Relaxed structures: P-4m2 HgCdTe2(100) [zincblende (110)] on F-43m InP(110)

3 cells of HgCdTe2(100) on 4 of InP(110), with [011] along [1-10]; the film is strained by +4.3% and +3.7% in the plane and −3.3% along its normal. The learned potential PET-MAD placed the film on the substrate, for up to three pairs of terminations. DFT then relaxed up to 6 Å on each side of the interface, with the rest of the substrate held and the rest of the film rigid, and the same atoms of each slab alone.

The interface (15 Cd, 15 Hg, 44 In, 44 P and 30 Te atoms), relaxed in r2SCAN+rVV10:
148
Lattice="8.3241 0 0 0 11.772 0 0 0 57.6" pbc="T T F"
P 2.079 4.235 7.105
P 6.241 4.235 7.105
P 2.079 10.121 7.105
P 6.241 10.121 7.105
In 4.16 5.468 7.766
In 8.322 5.468 7.766
In 4.16 11.354 7.766
In 8.322 11.354 7.766
In 2.084 2.93 9.326
In 6.246 2.93 9.326
In 2.084 8.816 9.326
In 6.246 8.816 9.326
P 0.002 1.466 9.426
P 4.164 1.466 9.426
P 0.002 7.352 9.426
P 4.164 7.352 9.426
P 2.082 4.383 11.46
P 6.244 4.383 11.46
In 0.002 5.865 11.52
In 4.164 5.865 11.52
P 2.082 10.269 11.46
P 6.244 10.269 11.46
In 0.002 11.752 11.52
In 4.164 11.752 11.52
P 0 1.472 13.566
P 4.162 1.472 13.566
In 2.081 2.943 13.566
In 6.243 2.943 13.566
P 0 7.358 13.566
P 4.162 7.358 13.566
In 2.081 8.829 13.566
In 6.243 8.829 13.566
In 0 0 15.647
In 4.162 0 15.647
P 2.081 4.415 15.647
P 6.243 4.415 15.647
In 0 5.886 15.647
In 4.162 5.886 15.647
P 2.081 10.3 15.647
P 6.243 10.3 15.647
P 0 1.472 17.728
P 4.162 1.472 17.728
In 2.081 2.943 17.728
In 6.243 2.943 17.728
P 0 7.358 17.728
P 4.162 7.358 17.728
In 2.081 8.829 17.728
In 6.243 8.829 17.728
In 0 0 19.809
In 4.162 0 19.809
P 2.081 4.415 19.809
P 6.243 4.415 19.809
In 0 5.886 19.809
In 4.162 5.886 19.809
P 2.081 10.3 19.809
P 6.243 10.3 19.809
P 0 1.472 21.89
P 4.162 1.472 21.89
In 2.081 2.943 21.89
In 6.243 2.943 21.89
P 0 7.358 21.89
P 4.162 7.358 21.89
In 2.081 8.829 21.89
In 6.243 8.829 21.89
In 4.144 5.84 23.919
P 6.239 10.327 23.94
In 4.147 0.017 23.999
In 8.315 0.02 23.961
P 2.085 4.349 24
P 6.247 4.407 23.975
In 0.028 5.853 23.964
P 2.062 10.313 23.997
P 4.15 7.42 25.886
P 0.018 7.323 26.038
In 6.272 8.813 25.978
P 8.268 1.509 26.074
In 2.091 2.882 26.11
In 6.176 2.987 26.094
In 2.068 8.837 26.102
P 4.175 1.418 26.157
In 8.204 11.39 27.725
P 2.032 4.551 28.049
In 4.125 6.041 27.974
P 6.117 4.496 28.148
In 4.389 11.554 28.142
In 8.198 5.947 28.181
P 6.304 9.87 28.244
P 2.132 10.318 28.223
Te 2.291 3.136 30.074
Hg 5.386 3.314 30.21
Hg 3.883 7.527 30.175
Te 5.53 0.602 30.584
Hg 1.197 9.845 30.559
Te 0.307 7.175 30.712
Cd 1.06 4.582 32.184
Te 0.913 0.237 32.252
Te 6.512 4.53 32.539
Cd 3.655 11.638 32.528
Cd 6.462 7.356 32.633
Te 3.993 8.699 32.693
Te 5.225 0.605 34.727
Hg 5.16 3.498 34.731
Te 2.45 4.529 34.727
Hg 2.385 7.422 34.731
Te 8 8.453 34.727
Hg 7.934 11.346 34.731
Te 1.071 0.634 36.958
Cd 0.993 3.523 36.957
Te 6.62 4.558 36.958
Cd 6.543 7.447 36.957
Te 3.846 8.482 36.958
Cd 3.768 11.371 36.957
Te 5.225 0.605 39.186
Hg 5.16 3.498 39.19
Te 2.45 4.529 39.186
Hg 2.385 7.422 39.19
Te 8 8.453 39.186
Hg 7.934 11.346 39.19
Te 1.071 0.634 41.416
Cd 0.993 3.523 41.416
Te 6.62 4.558 41.416
Cd 6.543 7.447 41.416
Te 3.846 8.482 41.416
Cd 3.768 11.371 41.416
Te 5.225 0.605 43.644
Hg 5.16 3.498 43.648
Te 2.45 4.529 43.644
Hg 2.385 7.422 43.648
Te 8 8.453 43.644
Hg 7.934 11.346 43.648
Te 1.071 0.634 45.874
Cd 0.993 3.523 45.874
Te 6.62 4.558 45.874
Cd 6.543 7.447 45.874
Te 3.846 8.482 45.874
Cd 3.768 11.371 45.874
Te 5.262 0.653 48.079
Te 2.487 4.577 48.079
Te 8.037 8.501 48.079
Hg 5.204 3.556 48.195
Hg 2.43 7.48 48.195
Hg 7.979 11.404 48.195
Cd 0.626 3.26 49.714
Cd 6.176 7.184 49.714
Cd 3.401 11.108 49.714
Te 0.996 0.576 50.484
Te 6.545 4.5 50.484
Te 3.77 8.424 50.484

The strained slab of P-4m2 HgCdTe2(100) [zincblende (110)] alone (15 Cd, 15 Hg and 30 Te atoms), relaxed in r2SCAN+rVV10:
60
Lattice="8.3241 0 0 0 11.772 0 0 0 33.6" pbc="T T F"
Te 5.157 0.582 6.642
Te 2.382 4.507 6.642
Te 7.932 8.43 6.642
Hg 4.767 3.249 7.399
Hg 1.993 7.175 7.397
Hg 7.542 11.098 7.398
Cd 1.024 3.544 8.925
Cd 6.574 7.468 8.925
Cd 3.799 11.392 8.925
Te 1.107 0.659 9.006
Te 6.657 4.582 9.006
Te 3.882 8.507 9.006
Te 5.216 0.622 11.215
Hg 5.151 3.515 11.219
Te 2.442 4.546 11.215
Hg 2.376 7.439 11.219
Te 7.991 8.47 11.215
Hg 7.926 11.363 11.219
Te 1.063 0.651 13.446
Cd 0.985 3.54 13.445
Te 6.612 4.575 13.446
Cd 6.534 7.464 13.445
Te 3.837 8.499 13.446
Cd 3.759 11.388 13.445
Te 5.216 0.622 15.673
Hg 5.151 3.515 15.677
Te 2.442 4.546 15.673
Hg 2.376 7.439 15.677
Te 7.991 8.47 15.673
Hg 7.926 11.363 15.677
Te 1.063 0.651 17.904
Cd 0.985 3.54 17.903
Te 6.612 4.575 17.904
Cd 6.534 7.464 17.903
Te 3.837 8.499 17.904
Cd 3.759 11.388 17.903
Te 5.216 0.622 20.131
Hg 5.151 3.515 20.135
Te 2.442 4.546 20.131
Hg 2.376 7.439 20.135
Te 7.991 8.47 20.131
Hg 7.926 11.363 20.135
Te 1.063 0.651 22.362
Cd 0.985 3.54 22.361
Te 6.612 4.575 22.362
Cd 6.534 7.464 22.361
Te 3.837 8.499 22.362
Cd 3.759 11.388 22.361
Te 5.254 0.67 24.567
Te 2.479 4.594 24.567
Te 8.028 8.518 24.567
Hg 5.196 3.573 24.683
Hg 2.421 7.497 24.683
Hg 7.971 11.421 24.683
Cd 0.618 3.277 26.202
Cd 6.167 7.201 26.202
Cd 3.393 11.125 26.202
Te 0.987 0.593 26.972
Te 6.536 4.517 26.972
Te 3.762 8.441 26.972

The interface (15 Cd, 15 Hg, 44 In, 44 P and 30 Te atoms), relaxed in r2SCAN+rVV10:
148
Lattice="8.3241 0 0 0 11.772 0 0 0 57.6" pbc="T T F"
P 2.079 4.235 7.068
P 6.241 4.235 7.068
P 2.079 10.121 7.068
P 6.241 10.121 7.068
In 4.16 5.468 7.729
In 8.322 5.468 7.729
In 4.16 11.354 7.729
In 8.322 11.354 7.729
In 2.084 2.93 9.288
In 6.246 2.93 9.288
In 2.084 8.816 9.288
In 6.246 8.816 9.288
P 0.002 1.466 9.388
P 4.164 1.466 9.388
P 0.002 7.352 9.388
P 4.164 7.352 9.388
P 2.082 4.383 11.422
P 6.244 4.383 11.422
P 2.082 10.269 11.422
P 6.244 10.269 11.422
In 0.002 5.865 11.482
In 4.164 5.865 11.482
In 0.002 11.752 11.482
In 4.164 11.752 11.482
P 0 1.472 13.528
P 4.162 1.472 13.528
In 2.081 2.943 13.528
In 6.243 2.943 13.528
P 0 7.358 13.528
P 4.162 7.358 13.528
In 2.081 8.829 13.528
In 6.243 8.829 13.528
In 0 0 15.609
In 4.162 0 15.609
P 2.081 4.415 15.609
P 6.243 4.415 15.609
In 0 5.886 15.609
In 4.162 5.886 15.609
P 2.081 10.3 15.609
P 6.243 10.3 15.609
P 0 1.472 17.69
P 4.162 1.472 17.69
In 2.081 2.943 17.69
In 6.243 2.943 17.69
P 0 7.358 17.69
P 4.162 7.358 17.69
In 2.081 8.829 17.69
In 6.243 8.829 17.69
In 0 0 19.771
In 4.162 0 19.771
P 2.081 4.415 19.771
P 6.243 4.415 19.771
In 0 5.886 19.771
In 4.162 5.886 19.771
P 2.081 10.3 19.771
P 6.243 10.3 19.771
P 0 1.472 21.852
P 4.162 1.472 21.852
In 2.081 2.943 21.852
In 6.243 2.943 21.852
P 0 7.358 21.852
P 4.162 7.358 21.852
In 2.081 8.829 21.852
In 6.243 8.829 21.852
In 8.316 0.024 23.92
In 0.041 5.84 23.922
In 4.171 5.84 23.892
P 6.242 10.324 23.91
In 4.144 0.017 23.962
P 2.108 4.356 23.974
P 6.263 4.386 23.951
P 2.061 10.308 23.957
P 4.199 7.349 25.898
In 6.332 8.696 25.864
P 8.299 1.546 26.018
P 0.088 7.274 26.019
In 2.147 8.819 26.046
P 4.154 1.45 26.11
In 2.096 2.942 26.129
In 6.164 3.018 26.117
In 0.152 11.387 27.584
P 6.36 10.11 27.954
In 4.266 11.539 28.028
P 2.022 4.568 28.121
P 6.034 4.49 28.19
In 8.141 5.906 28.185
In 4.093 6.208 28.189
P 2.19 10.093 28.294
Cd 2.916 7.932 29.959
Cd 5.279 3.21 30.24
Cd 7.147 10.024 30.407
Te 2.481 3.866 30.478
Te 0.009 7.459 30.577
Te 5.104 0.378 30.69
Te 0.666 11.645 32.284
Hg 0.784 2.731 32.586
Te 6.537 3.994 32.63
Hg 6.332 6.821 32.593
Te 3.814 8.096 32.648
Hg 3.339 10.981 32.672
Te 5.097 0.038 34.735
Cd 5.019 2.928 34.735
Te 2.322 3.962 34.735
Cd 2.245 6.851 34.735
Te 7.872 7.886 34.735
Cd 7.794 10.775 34.735
Te 0.927 0.009 36.963
Hg 0.862 2.903 36.967
Te 6.476 3.933 36.963
Hg 6.411 6.827 36.967
Te 3.702 7.857 36.963
Hg 3.636 10.751 36.967
Te 5.097 0.038 39.193
Cd 5.019 2.928 39.193
Te 2.322 3.962 39.193
Cd 2.245 6.851 39.193
Te 7.872 7.886 39.193
Cd 7.794 10.775 39.193
Te 0.927 0.009 41.421
Hg 0.862 2.903 41.425
Te 6.476 3.933 41.421
Hg 6.411 6.827 41.425
Te 3.702 7.857 41.421
Hg 3.636 10.751 41.425
Te 5.097 0.038 43.651
Cd 5.019 2.928 43.651
Te 2.322 3.962 43.651
Cd 2.245 6.851 43.651
Te 7.872 7.886 43.651
Cd 7.794 10.775 43.651
Te 0.927 0.009 45.879
Hg 0.862 2.903 45.883
Te 6.476 3.933 45.879
Hg 6.411 6.827 45.883
Te 3.702 7.857 45.879
Hg 3.636 10.751 45.883
Te 5.137 0.037 48.114
Te 2.363 3.962 48.114
Te 7.912 7.886 48.114
Cd 5.053 2.922 48.159
Cd 2.279 6.846 48.159
Cd 7.828 10.77 48.159
Hg 0.487 2.631 49.736
Hg 6.036 6.555 49.736
Hg 3.262 10.479 49.736
Te 6.413 3.878 50.464
Te 3.638 7.802 50.464
Te 0.864 11.726 50.464

The strained slab of P-4m2 HgCdTe2(100) [zincblende (110)] alone (15 Cd, 15 Hg and 30 Te atoms), relaxed in r2SCAN+rVV10:
60
Lattice="8.3241 0 0 0 11.772 0 0 0 33.6" pbc="T T F"
Te 2.308 3.878 6.63
Te 7.859 7.803 6.629
Te 5.086 11.731 6.633
Cd 4.721 2.647 7.394
Cd 1.947 6.569 7.394
Cd 7.497 10.493 7.397
Hg 0.968 2.937 8.918
Hg 6.516 6.861 8.917
Hg 3.741 10.785 8.92
Te 1.022 0.032 9.039
Te 6.574 3.956 9.038
Te 3.797 7.879 9.037
Te 5.151 0.015 11.241
Cd 5.073 2.904 11.241
Te 2.376 3.939 11.241
Cd 2.299 6.828 11.241
Te 7.926 7.863 11.241
Cd 7.848 10.752 11.241
Hg 0.915 2.879 13.473
Te 6.53 3.91 13.469
Hg 6.465 6.803 13.473
Te 3.756 7.834 13.469
Hg 3.69 10.727 13.473
Te 0.981 11.758 13.469
Te 5.151 0.015 15.699
Cd 5.073 2.904 15.699
Te 2.376 3.939 15.699
Cd 2.299 6.828 15.699
Te 7.926 7.863 15.699
Cd 7.848 10.752 15.699
Hg 0.915 2.879 17.931
Te 6.53 3.91 17.927
Hg 6.465 6.803 17.931
Te 3.756 7.834 17.927
Hg 3.69 10.727 17.931
Te 0.981 11.758 17.927
Te 5.151 0.015 20.157
Cd 5.073 2.904 20.157
Te 2.376 3.939 20.157
Cd 2.299 6.828 20.157
Te 7.926 7.863 20.157
Cd 7.848 10.752 20.157
Hg 0.915 2.879 22.389
Te 6.53 3.91 22.385
Hg 6.465 6.803 22.389
Te 3.756 7.834 22.385
Hg 3.69 10.727 22.389
Te 0.981 11.758 22.385
Te 5.191 0.014 24.62
Te 2.417 3.938 24.62
Te 7.966 7.862 24.62
Cd 5.107 2.899 24.665
Cd 2.332 6.823 24.665
Cd 7.882 10.747 24.665
Hg 0.541 2.607 26.243
Hg 6.09 6.531 26.243
Hg 3.316 10.455 26.243
Te 6.467 3.854 26.971
Te 3.692 7.778 26.971
Te 0.917 11.702 26.971
